Relaxed structures from a DFT study of these cases:
- a 2-atom Cu cluster on TiN(111), with a full layer of O in the places of the next N, and H on one O in three
- a single Cu adatom on TiN(111), with a full layer of O in the places of the next N, and H on one O in three
- a 3-atom Cu cluster on TiN(111), with a full layer of O in the places of the next N, and H on one O in three
- a 4-atom Cu cluster on TiN(111), with a full layer of O in the places of the next N, and H on one O in three
- a 5-atom Cu cluster on TiN(111), with a full layer of O in the places of the next N, and H on one O in three
- a 6-atom Cu cluster on TiN(111), with a full layer of O in the places of the next N, and H on one O in three

They can include metastable forms and reference structures, such as a clean host or a free molecule. Learned potentials proposed many of the starting structures, and made any amorphous part.

A slab (Cu5H4N36O24Ti48), relaxed in RPBE with the first 48 atoms held:
117
Lattice="10.3475 0 0 -5.1737 8.9612 0 0 0 28.8" pbc="T T F"
O 4.307 1.491 2
O 9.481 1.491 2
O 1.72 2.984 2
O 6.894 2.984 2
O -0.866 4.478 2
O 4.307 4.478 2
O 1.72 5.971 2
O 6.894 5.971 2
O -0.866 7.465 2
O 4.307 7.465 2
O -3.454 8.958 2
O 1.72 8.958 2
Ti 0.858 1.491 2.95
Ti 6.032 1.491 2.95
Ti 3.445 2.984 2.95
Ti 8.619 2.984 2.95
Ti 0.858 4.478 2.95
Ti 6.032 4.478 2.95
Ti -1.729 5.971 2.95
Ti 3.445 5.971 2.95
Ti 0.858 7.465 2.95
Ti 6.031 7.465 2.95
Ti -1.729 8.958 2.95
Ti 3.445 8.958 2.95
N 2.583 1.491 4.17
N 7.756 1.491 4.17
N -0.004 2.984 4.17
N 5.17 2.984 4.17
N 2.583 4.478 4.17
N 7.756 4.478 4.17
N -0.004 5.971 4.17
N 5.17 5.971 4.17
N -2.591 7.465 4.17
N 2.583 7.465 4.17
N -0.004 8.958 4.17
N 5.17 8.958 4.17
Ti 4.307 1.491 5.389
Ti 9.481 1.491 5.389
Ti 1.72 2.984 5.389
Ti 6.894 2.984 5.389
Ti -0.866 4.478 5.389
Ti 4.307 4.478 5.389
Ti 1.72 5.971 5.389
Ti 6.894 5.971 5.389
Ti -0.866 7.465 5.389
Ti 4.307 7.465 5.389
Ti -3.454 8.958 5.389
Ti 1.72 8.958 5.389
N 0.855 1.491 6.647
N 6.029 1.494 6.646
N 3.448 2.985 6.647
N 8.622 2.987 6.647
N 0.86 4.475 6.648
N 6.032 4.476 6.648
N -1.728 5.973 6.648
N 3.445 5.973 6.649
N 0.861 7.465 6.647
N 6.033 7.463 6.648
N -1.732 8.956 6.646
N 3.442 8.957 6.647
Ti 2.581 1.496 7.894
Ti 7.755 1.496 7.893
Ti -0.002 2.987 7.909
Ti 5.17 2.991 7.914
Ti 2.587 4.478 7.897
Ti 7.754 4.481 7.897
Ti -0.002 5.968 7.898
Ti 5.171 5.967 7.901
Ti -2.594 7.46 7.909
Ti 2.585 7.461 7.909
Ti -0.005 8.957 7.893
Ti 5.167 8.953 7.896
N -0.861 1.498 9.141
N 4.313 1.499 9.141
N 1.709 2.983 9.145
N 6.886 2.982 9.141
N -0.861 4.469 9.142
N 4.31 4.469 9.144
N -3.447 5.98 9.147
N 1.723 5.981 9.143
N -0.875 7.469 9.141
N 4.297 7.469 9.142
N -3.447 8.948 9.141
N 1.726 8.948 9.144
Ti 3.484 0.069 10.349
Ti 8.654 0.071 10.35
Ti 0.898 1.418 10.344
Ti 6.073 1.422 10.345
Ti 3.374 2.969 10.33
Ti 8.553 2.973 10.332
Ti 0.884 4.54 10.333
Ti 6.062 4.525 10.309
Ti -1.676 5.922 10.326
Ti 3.475 5.93 10.309
Ti 5.962 7.474 10.336
Ti 0.776 7.464 10.352
O 2.579 1.49 11.398
O 7.755 1.493 11.398
O -0.001 5.971 11.402
O -0.005 8.959 11.394
O 5.167 8.958 11.398
O -0.005 2.975 11.519
O 5.169 2.974 11.512
O -2.57 4.475 11.474
O 2.565 4.472 11.479
O 5.171 5.977 11.482
O -2.59 7.475 11.514
O 2.58 7.474 11.514
H -0.008 2.945 12.488
H 5.178 2.987 12.484
H 2.603 7.441 12.486
H -2.596 7.459 12.486
Cu 2.867 4.821 13.366
Cu 7.457 4.79 13.366
Cu 5.167 5.699 13.436
Cu 6.416 5.235 15.42
Cu 3.876 5.342 15.418

A slab (Cu5H4N36O24Ti48), relaxed in PBEsol with the first 48 atoms held:
117
Lattice="10.3475 0 0 -5.1737 8.9612 0 0 0 28.8" pbc="T T F"
O 4.307 1.491 2
O 9.481 1.491 2
O 1.72 2.984 2
O 6.894 2.984 2
O -0.866 4.478 2
O 4.307 4.478 2
O 1.72 5.971 2
O 6.894 5.971 2
O -0.866 7.465 2
O 4.307 7.465 2
O -3.454 8.958 2
O 1.72 8.958 2
Ti 0.858 1.491 2.95
Ti 6.032 1.491 2.95
Ti 3.445 2.984 2.95
Ti 8.619 2.984 2.95
Ti 0.858 4.478 2.95
Ti 6.032 4.478 2.95
Ti -1.729 5.971 2.95
Ti 3.445 5.971 2.95
Ti 0.858 7.465 2.95
Ti 6.031 7.465 2.95
Ti -1.729 8.958 2.95
Ti 3.445 8.958 2.95
N 2.583 1.491 4.17
N 7.756 1.491 4.17
N -0.004 2.984 4.17
N 5.17 2.984 4.17
N 2.583 4.478 4.17
N 7.756 4.478 4.17
N -0.004 5.971 4.17
N 5.17 5.971 4.17
N -2.591 7.465 4.17
N 2.583 7.465 4.17
N -0.004 8.958 4.17
N 5.17 8.958 4.17
Ti 4.307 1.491 5.389
Ti 9.481 1.491 5.389
Ti 1.72 2.984 5.389
Ti 6.894 2.984 5.389
Ti -0.866 4.478 5.389
Ti 4.307 4.478 5.389
Ti 1.72 5.971 5.389
Ti 6.894 5.971 5.389
Ti -0.866 7.465 5.389
Ti 4.307 7.465 5.389
Ti -3.454 8.958 5.389
Ti 1.72 8.958 5.389
N 0.855 1.492 6.601
N 6.028 1.494 6.602
N -1.725 2.986 6.602
N 3.449 2.984 6.603
N 0.861 4.475 6.603
N 6.032 4.475 6.604
N -1.729 5.974 6.603
N 3.445 5.973 6.604
N 0.862 7.465 6.602
N 6.034 7.463 6.603
N -1.731 8.955 6.602
N 3.441 8.957 6.602
Ti 2.581 1.494 7.818
Ti 7.754 1.495 7.817
Ti -0.002 2.986 7.838
Ti 5.17 2.99 7.844
Ti 2.588 4.478 7.821
Ti 7.756 4.48 7.821
Ti -0.001 5.969 7.819
Ti 5.171 5.967 7.823
Ti -2.593 7.461 7.839
Ti 2.584 7.462 7.838
Ti -0.005 8.958 7.819
Ti 5.167 8.955 7.818
N -0.861 1.496 9.034
N 4.314 1.498 9.037
N 1.71 2.982 9.038
N 6.886 2.98 9.034
N -0.863 4.469 9.032
N 4.309 4.467 9.036
N -3.445 5.981 9.038
N 1.719 5.982 9.033
N -0.874 7.469 9.036
N 4.297 7.472 9.032
N 1.726 8.949 9.041
N -3.445 8.95 9.033
Ti 3.485 0.069 10.216
Ti 8.655 0.071 10.218
Ti 0.899 1.417 10.209
Ti 6.072 1.423 10.218
Ti 3.375 2.963 10.198
Ti 8.554 2.967 10.192
Ti 0.875 4.541 10.19
Ti 6.061 4.523 10.165
Ti -1.673 5.922 10.193
Ti 3.471 5.933 10.163
Ti 0.777 7.464 10.22
Ti 5.965 7.483 10.192
O 2.578 1.488 11.234
O 7.756 1.494 11.236
O -0.001 5.97 11.238
O -0.005 8.957 11.231
O 5.169 8.958 11.233
O -0.006 2.977 11.335
O 5.168 2.981 11.338
O -2.562 4.471 11.297
O 2.556 4.464 11.301
O 5.168 5.992 11.292
O -2.592 7.466 11.337
O 2.583 7.468 11.337
H -0.013 2.966 12.307
H 5.222 3.063 12.316
H -2.602 7.443 12.312
H 2.632 7.386 12.313
Cu 7.26 4.592 13.09
Cu 2.857 4.907 13.081
Cu 5.114 5.651 13.14
Cu 5.991 4.643 14.998
Cu 3.76 5.573 15.056

A slab (Cu6H4N36O24Ti48), relaxed in r2SCAN+rVV10 with the first 48 atoms held:
118
Lattice="10.3475 0 0 -5.1737 8.9612 0 0 0 28.8" pbc="T T F"
O 4.307 1.491 2
O 9.481 1.491 2
O 1.72 2.984 2
O 6.894 2.984 2
O -0.866 4.478 2
O 4.307 4.478 2
O 1.72 5.971 2
O 6.894 5.971 2
O -0.866 7.465 2
O 4.307 7.465 2
O -3.454 8.958 2
O 1.72 8.958 2
Ti 0.858 1.491 2.95
Ti 6.032 1.491 2.95
Ti 3.445 2.984 2.95
Ti 8.618 2.984 2.95
Ti 0.858 4.478 2.95
Ti 6.032 4.478 2.95
Ti -1.729 5.971 2.95
Ti 3.445 5.971 2.95
Ti 0.858 7.465 2.95
Ti 6.031 7.465 2.95
Ti -1.729 8.958 2.95
Ti 3.445 8.958 2.95
N 2.583 1.491 4.17
N 7.756 1.491 4.17
N -0.004 2.984 4.17
N 5.17 2.984 4.17
N 2.583 4.478 4.17
N 7.756 4.478 4.17
N -0.004 5.971 4.17
N 5.17 5.971 4.17
N -2.591 7.465 4.17
N 2.583 7.465 4.17
N -0.004 8.958 4.17
N 5.17 8.958 4.17
Ti 4.307 1.491 5.389
Ti 9.481 1.491 5.389
Ti 1.72 2.984 5.389
Ti 6.894 2.984 5.389
Ti -0.866 4.478 5.389
Ti 4.307 4.478 5.389
Ti 1.72 5.971 5.389
Ti 6.894 5.971 5.389
Ti -0.866 7.465 5.389
Ti 4.307 7.465 5.389
Ti -3.454 8.958 5.389
Ti 1.72 8.958 5.389
N 0.857 1.493 6.615
N 6.03 1.495 6.613
N 3.447 2.985 6.615
N 8.623 2.984 6.613
N 0.858 4.476 6.616
N 6.031 4.475 6.615
N -1.728 5.974 6.613
N 3.443 5.972 6.615
N 0.861 7.465 6.615
N 6.034 7.463 6.613
N -1.731 8.958 6.613
N 3.442 8.955 6.613
Ti 5.169 0 7.836
Ti 2.582 1.494 7.836
Ti 7.756 1.49 7.835
Ti 2.583 4.478 7.848
Ti 7.759 4.477 7.836
Ti -0.001 5.97 7.836
Ti 5.167 5.969 7.835
Ti 5.168 8.956 7.836
Ti -0.002 2.988 7.857
Ti 5.166 2.986 7.858
Ti -2.591 7.466 7.856
Ti 2.584 7.462 7.857
N -0.863 1.502 9.068
N 4.314 1.505 9.071
N 1.711 2.985 9.072
N 6.884 2.982 9.068
N -0.857 4.465 9.071
N 4.312 4.47 9.073
N 1.725 5.98 9.073
N 6.895 5.977 9.06
N -0.872 7.463 9.06
N 4.292 7.464 9.071
N -3.449 8.955 9.06
N 1.728 8.951 9.068
Ti 3.491 0.048 10.227
Ti 0.883 1.427 10.241
Ti 6.075 4.532 10.242
Ti -1.707 5.907 10.226
Ti 0.791 7.477 10.241
Ti 5.966 7.481 10.226
Ti 8.662 0.067 10.26
Ti 6.07 1.421 10.258
Ti 3.376 2.998 10.252
Ti 8.539 2.989 10.258
Ti 0.904 4.532 10.253
Ti 3.469 5.905 10.252
O 5.169 0 11.266
O 2.579 1.498 11.336
O 7.757 1.491 11.268
O 2.583 4.478 11.281
O 7.759 4.478 11.266
O 0.004 5.972 11.336
O 5.166 5.965 11.336
O -2.591 7.465 11.309
O 5.168 8.957 11.266
O -0.008 2.982 11.391
O 5.174 2.983 11.391
O 2.582 7.47 11.391
H -2.592 7.464 12.306
H -0.017 2.965 12.357
H 5.191 2.982 12.357
H 2.573 7.483 12.357
Cu 2.594 0.859 13.144
Cu -0.558 6.277 13.144
Cu 5.711 6.298 13.144
Cu -2.599 6.101 14.277
Cu -1.406 8.14 14.277
Cu -3.769 8.154 14.278

A slab (Cu6H4N36O24Ti48, net moment 0.4 μB), relaxed in r2SCAN+rVV10 with the first 48 atoms held:
118
Lattice="10.3475 0 0 -5.1737 8.9612 0 0 0 28.8" pbc="T T F"
O 4.307 1.491 2
O 9.481 1.491 2
O 1.72 2.984 2
O 6.894 2.984 2
O -0.866 4.478 2
O 4.307 4.478 2
O 1.72 5.971 2
O 6.894 5.971 2
O -0.866 7.465 2
O 4.307 7.465 2
O -3.454 8.958 2
O 1.72 8.958 2
Ti 0.858 1.491 2.95
Ti 6.032 1.491 2.95
Ti 3.445 2.984 2.95
Ti 8.618 2.984 2.95
Ti 0.858 4.478 2.95
Ti 6.032 4.478 2.95
Ti -1.729 5.971 2.95
Ti 3.445 5.971 2.95
Ti 0.858 7.465 2.95
Ti 6.031 7.465 2.95
Ti -1.729 8.958 2.95
Ti 3.445 8.958 2.95
N 2.583 1.491 4.17
N 7.756 1.491 4.17
N -0.004 2.984 4.17
N 5.17 2.984 4.17
N 2.583 4.478 4.17
N 7.756 4.478 4.17
N -0.004 5.971 4.17
N 5.17 5.971 4.17
N -2.591 7.465 4.17
N 2.583 7.465 4.17
N -0.004 8.958 4.17
N 5.17 8.958 4.17
Ti 4.307 1.491 5.389
Ti 9.481 1.491 5.389
Ti 1.72 2.984 5.389
Ti 6.894 2.984 5.389
Ti -0.866 4.478 5.389
Ti 4.307 4.478 5.389
Ti 1.72 5.971 5.389
Ti 6.894 5.971 5.389
Ti -0.866 7.465 5.389
Ti 4.307 7.465 5.389
Ti -3.454 8.958 5.389
Ti 1.72 8.958 5.389
N 0.857 1.494 6.616
N 6.033 1.494 6.614
N 3.447 2.984 6.615
N 8.622 2.983 6.616
N 0.854 4.474 6.615
N 6.029 4.477 6.615
N -1.733 5.973 6.615
N 3.443 5.973 6.615
N 0.862 7.464 6.614
N 6.033 7.466 6.617
N -1.73 8.957 6.615
N 3.447 8.956 6.617
Ti 5.171 0 7.838
Ti 2.583 1.488 7.84
Ti 7.756 1.488 7.839
Ti 2.577 4.477 7.843
Ti 7.753 4.472 7.843
Ti -0.006 5.971 7.835
Ti 5.169 5.973 7.842
Ti 0 0.003 7.854
Ti -0.006 2.98 7.86
Ti 5.171 2.981 7.852
Ti -2.59 7.47 7.851
Ti 2.583 7.467 7.853
N -0.861 1.5 9.077
N 4.306 1.5 9.058
N 1.709 2.982 9.074
N 6.887 2.992 9.064
N -0.859 4.47 9.071
N 4.316 4.474 9.067
N -3.449 5.983 9.075
N 1.731 5.975 9.064
N -0.879 7.456 9.059
N 4.295 7.465 9.078
N -3.456 8.949 9.07
N 1.731 8.948 9.066
Ti 3.459 0.039 10.206
Ti 6.063 1.459 10.2
Ti 3.389 3.001 10.238
Ti 8.554 2.991 10.244
Ti 0.799 7.44 10.216
Ti 8.664 0.053 10.252
Ti 0.89 1.432 10.256
Ti 0.898 4.546 10.258
Ti 6.067 4.538 10.272
Ti -1.694 5.899 10.262
Ti 3.483 5.903 10.268
Ti 5.953 7.468 10.269
O -0.001 0.001 11.282
O 5.172 2.99 11.348
O 2.578 4.475 11.271
O 7.754 4.476 11.274
O -0.007 5.975 11.267
O 5.169 5.971 11.27
O -0.003 8.932 11.278
O 2.592 1.498 11.352
O 7.753 1.498 11.353
O -0.004 2.991 11.396
O -2.584 7.467 11.389
O 2.574 7.466 11.388
H 5.177 2.879 12.355
H -0.009 3.014 12.36
H -2.529 7.523 12.355
H 2.515 7.505 12.355
Cu -0.005 8.949 13.148
Cu 3.161 1.408 13.192
Cu 7.156 1.435 13.189
Cu 5.155 2.077 14.314
Cu 3.921 0.177 15.078
Cu 6.409 0.195 15.08

A slab (Cu6H4N36O24Ti48), relaxed in r2SCAN+rVV10 with the first 48 atoms held:
118
Lattice="10.3475 0 0 -5.1737 8.9612 0 0 0 28.8" pbc="T T F"
O 4.307 1.491 2
O 9.481 1.491 2
O 1.72 2.984 2
O 6.894 2.984 2
O -0.866 4.478 2
O 4.307 4.478 2
O 1.72 5.971 2
O 6.894 5.971 2
O -0.866 7.465 2
O 4.307 7.465 2
O -3.454 8.958 2
O 1.72 8.958 2
Ti 0.858 1.491 2.95
Ti 6.032 1.491 2.95
Ti 3.445 2.984 2.95
Ti 8.618 2.984 2.95
Ti 0.858 4.478 2.95
Ti 6.032 4.478 2.95
Ti -1.729 5.971 2.95
Ti 3.445 5.971 2.95
Ti 0.858 7.465 2.95
Ti 6.031 7.465 2.95
Ti -1.729 8.958 2.95
Ti 3.445 8.958 2.95
N 2.583 1.491 4.17
N 7.756 1.491 4.17
N -0.004 2.984 4.17
N 5.17 2.984 4.17
N 2.583 4.478 4.17
N 7.756 4.478 4.17
N -0.004 5.971 4.17
N 5.17 5.971 4.17
N -2.591 7.465 4.17
N 2.583 7.465 4.17
N -0.004 8.958 4.17
N 5.17 8.958 4.17
Ti 4.307 1.491 5.389
Ti 9.481 1.491 5.389
Ti 1.72 2.984 5.389
Ti 6.894 2.984 5.389
Ti -0.866 4.478 5.389
Ti 4.307 4.478 5.389
Ti 1.72 5.971 5.389
Ti 6.894 5.971 5.389
Ti -0.866 7.465 5.389
Ti 4.307 7.465 5.389
Ti -3.454 8.958 5.389
Ti 1.72 8.958 5.389
N 0.858 1.489 6.613
N 6.034 1.494 6.615
N 3.448 2.988 6.615
N 8.62 2.979 6.615
N 0.854 4.473 6.616
N 6.031 4.478 6.612
N -1.729 5.971 6.609
N 3.44 5.974 6.614
N 0.859 7.465 6.615
N 6.032 7.465 6.609
N -1.727 8.96 6.611
N 3.442 8.953 6.616
Ti 5.173 0.008 7.833
Ti 10.335 0 7.837
Ti 2.588 1.497 7.831
Ti -0.003 2.972 7.85
Ti 5.171 2.984 7.848
Ti 2.574 4.485 7.841
Ti 7.762 4.471 7.836
Ti -0.001 5.967 7.833
Ti 5.162 5.973 7.837
Ti -2.588 7.469 7.846
Ti 7.761 1.482 7.852
Ti 2.572 7.463 7.858
N 6.895 5.968 9.042
N -3.454 8.957 9.048
N -0.864 1.501 9.076
N 4.309 1.491 9.076
N 1.706 2.99 9.062
N 6.879 2.985 9.07
N -0.866 4.476 9.073
N 4.312 4.466 9.067
N 1.727 5.979 9.072
N -0.867 7.462 9.051
N 4.302 7.466 9.075
N 1.733 8.95 9.072
Ti 0.883 1.439 10.223
Ti 6.077 1.436 10.247
Ti 3.374 2.995 10.237
Ti 0.889 4.536 10.245
Ti 6.036 7.436 10.24
Ti 0.809 7.466 10.217
Ti -1.729 8.955 10.241
Ti 8.659 0.052 10.259
Ti 8.538 2.985 10.256
Ti 6.071 4.55 10.264
Ti 3.488 5.903 10.259
Ti -1.762 5.962 10.262
O -2.582 7.467 11.243
O 5.181 0.009 11.334
O 2.572 1.518 11.305
O 7.76 1.488 11.277
O -2.585 4.479 11.27
O 2.576 4.479 11.269
O -0.033 5.964 11.34
O 5.167 5.975 11.27
O -0.006 2.983 11.388
O 5.165 2.984 11.385
O 2.579 7.457 11.396
O -5.146 8.946 11.373
H -0.006 2.974 12.353
H 5.136 2.963 12.351
H 2.542 7.433 12.36
Cu -4.362 8.281 12.975
Cu -0.583 6.375 13.109
Cu 2.68 1.028 13.162
Cu -0.446 8.805 13.202
H -3.928 7.387 14.203
Cu -2.374 7.855 14.158
Cu -0.304 7.412 15.114

A slab (Cu6H4N36O24Ti48), relaxed in RPBE with the first 48 atoms held:
118
Lattice="10.3475 0 0 -5.1737 8.9612 0 0 0 28.8" pbc="T T F"
O 4.307 1.491 2
O 9.481 1.491 2
O 1.72 2.984 2
O 6.894 2.984 2
O -0.866 4.478 2
O 4.307 4.478 2
O 1.72 5.971 2
O 6.894 5.971 2
O -0.866 7.465 2
O 4.307 7.465 2
O -3.454 8.958 2
O 1.72 8.958 2
Ti 0.858 1.491 2.95
Ti 6.032 1.491 2.95
Ti 3.445 2.984 2.95
Ti 8.619 2.984 2.95
Ti 0.858 4.478 2.95
Ti 6.032 4.478 2.95
Ti -1.729 5.971 2.95
Ti 3.445 5.971 2.95
Ti 0.858 7.465 2.95
Ti 6.031 7.465 2.95
Ti -1.729 8.958 2.95
Ti 3.445 8.958 2.95
N 2.583 1.491 4.17
N 7.756 1.491 4.17
N -0.004 2.984 4.17
N 5.17 2.984 4.17
N 2.583 4.478 4.17
N 7.756 4.478 4.17
N -0.004 5.971 4.17
N 5.17 5.971 4.17
N -2.591 7.465 4.17
N 2.583 7.465 4.17
N -0.004 8.958 4.17
N 5.17 8.958 4.17
Ti 4.307 1.491 5.389
Ti 9.481 1.491 5.389
Ti 1.72 2.984 5.389
Ti 6.894 2.984 5.389
Ti -0.866 4.478 5.389
Ti 4.307 4.478 5.389
Ti 1.72 5.971 5.389
Ti 6.894 5.971 5.389
Ti -0.866 7.465 5.389
Ti 4.307 7.465 5.389
Ti -3.454 8.958 5.389
Ti 1.72 8.958 5.389
N 0.857 1.493 6.647
N 6.029 1.495 6.645
N -1.724 2.984 6.645
N 3.446 2.986 6.649
N 0.859 4.476 6.649
N 6.031 4.476 6.647
N -1.728 5.974 6.645
N 3.443 5.971 6.649
N 0.861 7.465 6.647
N 6.034 7.462 6.645
N -1.732 8.958 6.645
N 3.443 8.954 6.645
Ti 5.168 0 7.891
Ti 2.583 1.494 7.89
Ti 7.756 1.49 7.885
Ti -0.001 2.988 7.907
Ti 5.165 2.986 7.907
Ti 2.583 4.478 7.908
Ti 7.76 4.478 7.891
Ti -0.002 5.97 7.89
Ti 5.167 5.97 7.89
Ti -2.591 7.465 7.905
Ti 2.584 7.46 7.907
Ti 5.168 8.955 7.891
N -0.862 1.501 9.139
N 4.312 1.505 9.144
N 6.883 2.983 9.139
N -0.856 4.466 9.144
N -3.451 5.978 9.135
N -0.873 7.464 9.135
N 4.292 7.462 9.144
N 1.727 8.949 9.139
N -3.449 8.953 9.135
N 1.71 2.985 9.15
N 4.312 4.469 9.15
N 1.726 5.98 9.15
Ti 3.488 0.05 10.321
Ti 8.66 0.065 10.344
Ti 0.887 1.427 10.335
Ti 6.07 1.421 10.344
Ti 3.374 2.992 10.35
Ti 8.539 2.987 10.344
Ti 6.073 4.535 10.335
Ti -1.704 5.907 10.321
Ti 3.474 5.906 10.35
Ti 0.789 7.472 10.335
Ti 5.965 7.476 10.321
Ti 0.901 4.536 10.35
O 5.171 0.002 11.382
O 7.756 1.491 11.387
O 2.583 4.478 11.406
O 7.759 4.474 11.382
O 5.165 8.958 11.382
O 2.579 1.485 11.482
O -0.011 2.979 11.52
O 5.178 2.981 11.52
O -0.007 5.977 11.482
O 5.176 5.971 11.482
O -2.591 7.465 11.451
O 2.582 7.474 11.52
H -2.591 7.465 12.447
H -0.029 2.959 12.491
H 5.204 2.975 12.491
H 2.574 7.499 12.491
Cu 2.593 0.907 13.404
Cu -0.515 6.255 13.404
Cu 5.67 6.272 13.404
Cu -2.598 6.058 14.607
Cu -3.806 8.175 14.607
Cu -1.369 8.162 14.607

A slab (Cu6H4N36O24Ti48), relaxed in PBEsol with the first 48 atoms held:
118
Lattice="10.3475 0 0 -5.1737 8.9612 0 0 0 28.8" pbc="T T F"
O 4.307 1.491 2
O 9.481 1.491 2
O 1.72 2.984 2
O 6.894 2.984 2
O -0.866 4.478 2
O 4.307 4.478 2
O 1.72 5.971 2
O 6.894 5.971 2
O -0.866 7.465 2
O 4.307 7.465 2
O -3.454 8.958 2
O 1.72 8.958 2
Ti 0.858 1.491 2.95
Ti 6.032 1.491 2.95
Ti 3.445 2.984 2.95
Ti 8.619 2.984 2.95
Ti 0.858 4.478 2.95
Ti 6.032 4.478 2.95
Ti -1.729 5.971 2.95
Ti 3.445 5.971 2.95
Ti 0.858 7.465 2.95
Ti 6.031 7.465 2.95
Ti -1.729 8.958 2.95
Ti 3.445 8.958 2.95
N 2.583 1.491 4.17
N 7.756 1.491 4.17
N -0.004 2.984 4.17
N 5.17 2.984 4.17
N 2.583 4.478 4.17
N 7.756 4.478 4.17
N -0.004 5.971 4.17
N 5.17 5.971 4.17
N -2.591 7.465 4.17
N 2.583 7.465 4.17
N -0.004 8.958 4.17
N 5.17 8.958 4.17
Ti 4.307 1.491 5.389
Ti 9.481 1.491 5.389
Ti 1.72 2.984 5.389
Ti 6.894 2.984 5.389
Ti -0.866 4.478 5.389
Ti 4.307 4.478 5.389
Ti 1.72 5.971 5.389
Ti 6.894 5.971 5.389
Ti -0.866 7.465 5.389
Ti 4.307 7.465 5.389
Ti -3.454 8.958 5.389
Ti 1.72 8.958 5.389
N 0.857 1.493 6.602
N 6.03 1.495 6.6
N 3.447 2.985 6.602
N 8.623 2.984 6.6
N 0.858 4.476 6.602
N 6.03 4.475 6.602
N -1.728 5.975 6.601
N 3.443 5.973 6.602
N 0.861 7.465 6.602
N 6.034 7.462 6.601
N -1.732 8.958 6.6
N 3.443 8.954 6.6
Ti 5.168 -0.001 7.812
Ti 2.583 1.494 7.814
Ti 7.756 1.49 7.81
Ti -0.002 2.988 7.838
Ti 5.166 2.984 7.838
Ti 2.583 4.478 7.823
Ti 7.759 4.478 7.812
Ti -0.002 5.97 7.814
Ti 5.167 5.97 7.814
Ti -2.591 7.465 7.838
Ti 2.585 7.462 7.837
Ti 5.168 8.955 7.812
N -0.863 1.501 9.032
N 4.313 1.503 9.037
N 1.711 2.985 9.039
N 6.883 2.982 9.032
N -0.858 4.466 9.037
N 4.312 4.469 9.039
N -3.452 5.977 9.028
N 1.725 5.98 9.039
N -0.872 7.463 9.029
N 4.293 7.464 9.037
N 1.728 8.95 9.032
N -3.449 8.954 9.028
Ti 3.493 0.048 10.189
Ti 8.662 0.068 10.212
Ti 0.883 1.425 10.197
Ti 6.071 1.419 10.211
Ti 3.374 2.998 10.207
Ti 8.536 2.987 10.211
Ti 0.906 4.532 10.208
Ti 6.076 4.532 10.198
Ti -1.708 5.905 10.188
Ti 3.469 5.903 10.207
Ti 0.789 7.477 10.198
Ti 5.964 7.481 10.188
O 5.172 0 11.224
O 7.756 1.491 11.223
O 2.583 4.478 11.238
O 7.758 4.474 11.224
O 5.165 8.959 11.224
O 2.578 1.502 11.302
O -0.009 2.982 11.339
O 5.175 2.981 11.339
O 0.008 5.971 11.301
O 5.163 5.961 11.302
O -2.591 7.465 11.268
O 2.583 7.471 11.339
H -0.016 2.967 12.314
H 5.19 2.982 12.314
H -2.591 7.464 12.285
H 2.574 7.483 12.314
Cu 2.597 0.84 13.081
Cu -0.575 6.284 13.081
Cu 5.726 6.309 13.081
Cu -2.6 6.102 14.235
Cu -1.406 8.139 14.235
Cu -3.767 8.154 14.236

A slab (Cu6H4N36O24Ti48), relaxed in RPBE with the first 48 atoms held:
118
Lattice="10.3475 0 0 -5.1737 8.9612 0 0 0 28.8" pbc="T T F"
O 4.307 1.491 2
O 9.481 1.491 2
O 1.72 2.984 2
O 6.894 2.984 2
O -0.866 4.478 2
O 4.307 4.478 2
O 1.72 5.971 2
O 6.894 5.971 2
O -0.866 7.465 2
O 4.307 7.465 2
O -3.454 8.958 2
O 1.72 8.958 2
Ti 0.858 1.491 2.95
Ti 6.032 1.491 2.95
Ti 3.445 2.984 2.95
Ti 8.619 2.984 2.95
Ti 0.858 4.478 2.95
Ti 6.032 4.478 2.95
Ti -1.729 5.971 2.95
Ti 3.445 5.971 2.95
Ti 0.858 7.465 2.95
Ti 6.031 7.465 2.95
Ti -1.729 8.958 2.95
Ti 3.445 8.958 2.95
N 2.583 1.491 4.17
N 7.756 1.491 4.17
N -0.004 2.984 4.17
N 5.17 2.984 4.17
N 2.583 4.478 4.17
N 7.756 4.478 4.17
N -0.004 5.971 4.17
N 5.17 5.971 4.17
N -2.591 7.465 4.17
N 2.583 7.465 4.17
N -0.004 8.958 4.17
N 5.17 8.958 4.17
Ti 4.307 1.491 5.389
Ti 9.481 1.491 5.389
Ti 1.72 2.984 5.389
Ti 6.894 2.984 5.389
Ti -0.866 4.478 5.389
Ti 4.307 4.478 5.389
Ti 1.72 5.971 5.389
Ti 6.894 5.971 5.389
Ti -0.866 7.465 5.389
Ti 4.307 7.465 5.389
Ti -3.454 8.958 5.389
Ti 1.72 8.958 5.389
N 0.859 1.494 6.648
N 6.033 1.493 6.646
N 3.447 2.984 6.646
N 8.621 2.982 6.647
N 0.854 4.475 6.645
N 6.029 4.476 6.645
N -1.733 5.973 6.647
N 3.443 5.974 6.646
N 0.861 7.465 6.645
N 6.034 7.466 6.649
N -1.729 8.957 6.646
N 3.447 8.956 6.648
Ti 0.001 0.003 7.907
Ti 5.172 0 7.894
Ti 2.585 1.488 7.894
Ti 7.756 1.486 7.893
Ti -0.006 2.98 7.907
Ti 5.17 2.979 7.901
Ti 2.576 4.478 7.895
Ti 7.751 4.471 7.895
Ti -0.007 5.973 7.888
Ti 5.169 5.973 7.893
Ti -2.588 7.471 7.9
Ti 2.582 7.469 7.901
N -0.858 1.5 9.149
N 4.309 1.498 9.136
N 1.711 2.983 9.146
N 6.886 2.987 9.137
N -0.861 4.469 9.14
N 4.313 4.471 9.136
N -3.45 5.982 9.144
N 1.728 5.979 9.135
N -0.879 7.459 9.136
N 4.295 7.467 9.148
N -3.452 8.949 9.145
N 1.729 8.949 9.142
Ti 3.464 0.042 10.311
Ti 8.663 0.057 10.343
Ti 0.894 1.434 10.348
Ti 6.063 1.456 10.304
Ti 3.389 2.997 10.331
Ti 8.553 2.989 10.335
Ti 0.898 4.546 10.343
Ti -1.695 5.897 10.348
Ti 0.796 7.446 10.314
Ti 6.066 4.537 10.357
Ti 3.483 5.902 10.353
Ti 5.952 7.468 10.354
O 10.346 0 11.401
O 2.578 4.478 11.389
O 7.753 4.477 11.393
O -0.007 5.971 11.385
O 5.168 5.971 11.389
O -0.004 8.933 11.438
O 2.593 1.501 11.488
O 7.751 1.501 11.487
O -0.005 2.995 11.524
O 5.171 2.992 11.482
O -2.59 7.459 11.516
O 2.581 7.46 11.514
H 5.176 2.876 12.487
H -0.009 3.031 12.493
H -2.548 7.503 12.488
H 2.537 7.489 12.487
Cu 5.167 0.022 13.371
Cu 3.101 1.452 13.426
Cu 7.211 1.482 13.422
Cu 5.152 2.155 14.577
Cu 3.878 0.184 15.368
Cu 6.448 0.207 15.369
